Relaxed structures from a DFT study of O on N's site in BN (P63/mmc); at the measured lattice

They can include metastable forms, forms that only their symmetry keeps from distorting, and reference structures, such as a clean host or a free molecule. Many lattices were held, and may come from another functional. Learned potentials proposed many of the starting structures, and made any amorphous part.

A supercell with the defect (84 B, 83 N and 1 O atoms, net moment 1 μB), relaxed in HSE06:
168
Lattice="-8.764 6.5056 -6.661 -8.764 6.5056 6.661 8.764 6.5056 -6.661" pbc="T T T"
O 0.001 11.66 -11.79
B -1.266 12.35 -11.732
N -1.246 13.775 -11.715
B -6.265 9.391 -8.339
B -3.76 9.39 -8.314
B 3.747 9.39 -8.314
N -5.013 10.113 -8.332
N -2.509 10.112 -8.283
N 2.497 10.112 -8.283
B -0.006 11.548 -8.262
B -5.014 11.559 -8.331
B -2.509 11.556 -8.302
N -6.266 12.281 -8.335
N -3.761 12.281 -8.327
N -1.257 12.279 -8.301
B -6.267 13.728 -8.333
B -3.762 13.726 -8.333
B -1.258 13.723 -8.323
N -5.014 14.45 -8.336
N -2.509 14.448 -8.337
B -5.014 15.895 -8.336
N -6.266 16.619 -8.334
B -1.254 9.391 -8.235
B 1.242 9.391 -8.235
N -0.006 10.108 -8.141
B -7.495 5.845 -5.072
N -7.515 7.27 -5.054
N -6.281 5.098 -5.024
N -3.764 5.098 -5.009
N -1.253 5.097 -4.999
N 1.256 5.097 -4.999
N 3.767 5.098 -5.009
N 6.284 5.098 -5.023
B -5.016 5.82 -5.013
B -2.507 5.819 -4.999
B 0.001 5.819 -4.993
B 2.51 5.819 -4.999
B 5.018 5.819 -5.013
N -5.011 7.265 -5.012
N -2.505 7.264 -4.99
N 0.001 7.264 -4.983
N 2.508 7.264 -4.99
N 5.014 7.265 -5.011
B -8.763 8.003 -5.046
B -6.253 7.995 -5.025
B -3.755 7.988 -4.998
B -1.251 7.987 -4.982
B 1.254 7.987 -4.982
B 3.757 7.988 -4.997
B 6.256 7.995 -5.024
N -8.763 9.438 -5.024
N -6.259 9.436 -5.014
N -3.755 9.433 -4.994
N -1.251 9.432 -4.974
N 1.254 9.432 -4.974
N 3.758 9.433 -4.993
B -10.017 10.164 -5.016
B -7.509 10.164 -5.016
B -5.004 10.159 -5.003
B -2.501 10.156 -4.984
B 0.001 10.155 -4.979
B 2.504 10.156 -4.985
N -10.015 11.605 -5.01
N -7.51 11.605 -5.01
N -5.005 11.603 -5.006
N -2.502 11.601 -4.989
N 0.001 11.602 -4.977
B -8.763 12.334 -5.003
B -6.257 12.329 -5.015
B -3.753 12.325 -5.002
B -1.25 12.325 -4.987
N -8.763 13.773 -4.991
N -6.256 13.772 -5.027
N -3.753 13.77 -5.01
N -1.25 13.771 -4.996
B -10.017 14.503 -5.009
B -7.508 14.503 -5.009
B -5.006 14.493 -5.023
B -2.502 14.494 -5.006
N -10.021 15.94 -4.97
N -7.505 15.94 -4.97
N -5.007 15.939 -5.033
B -6.269 16.645 -5.016
B -8.763 16.63 -4.637
B -2.511 2.885 -1.677
B -0.006 2.886 -1.681
N -3.763 3.607 -1.67
N -1.258 3.607 -1.679
N 1.246 3.607 -1.679
B -3.763 5.053 -1.67
B -1.258 5.054 -1.676
B 1.246 5.054 -1.676
N -5.015 5.775 -1.667
N -2.511 5.776 -1.675
N -0.006 5.776 -1.675
B -7.519 7.218 -1.662
B -5.015 7.221 -1.673
B -2.51 7.222 -1.672
B -0.006 7.223 -1.67
N -8.77 7.942 -1.673
N -6.267 7.943 -1.677
N -3.763 7.944 -1.676
N -1.258 7.944 -1.671
N 1.246 7.944 -1.67
B -11.274 9.389 -1.677
B -8.77 9.389 -1.676
B -6.267 9.389 -1.678
B -3.763 9.39 -1.676
B -1.258 9.39 -1.666
B 1.245 9.39 -1.666
N -12.525 10.112 -1.678
N -10.022 10.112 -1.676
N -7.518 10.112 -1.677
N -5.015 10.112 -1.678
N -2.511 10.113 -1.673
N -0.006 10.113 -1.673
B -15.029 11.557 -1.675
B -12.525 11.559 -1.675
B -10.022 11.559 -1.668
B -7.519 11.559 -1.668
B -5.016 11.559 -1.675
B -2.512 11.557 -1.675
B -0.006 11.556 -1.674
N -13.778 12.281 -1.674
N -11.274 12.281 -1.667
N -8.77 12.28 -1.657
N -6.267 12.281 -1.667
N -3.763 12.281 -1.674
N -1.258 12.281 -1.667
B -13.777 13.728 -1.673
B -11.272 13.728 -1.65
B -6.269 13.728 -1.65
B -3.764 13.727 -1.672
B -1.259 13.728 -1.678
N -15.03 14.45 -1.676
N -12.526 14.45 -1.659
N -5.015 14.45 -1.658
N -2.511 14.45 -1.676
B -6.267 5.05 -1.641
N -7.519 5.773 -1.64
B -8.77 13.728 -1.629
N -10.022 14.449 -1.615
N -7.519 14.449 -1.615
N -2.502 2.93 1.648
B -2.504 5.824 1.646
N -2.505 7.266 1.634
B -3.755 7.987 1.638
N -3.754 9.434 1.627
B -2.492 10.14 1.645
B -12.522 10.155 1.642
B -5.003 10.155 1.641
B -3.757 3.654 1.658
N -6.259 5.096 1.672
N -3.756 5.097 1.655
B -7.511 5.819 1.674
B -5.008 5.82 1.659
N -7.511 7.265 1.665
N -5.009 7.265 1.651
B -8.763 7.988 1.663
B -6.259 7.988 1.655
N -11.268 9.435 1.651
N -8.763 9.435 1.659
N -6.257 9.435 1.65
B -10.016 10.157 1.657
B -7.509 10.157 1.657
N -7.518 5.776 4.994
B -7.517 7.222 4.983
N -8.77 7.944 4.983
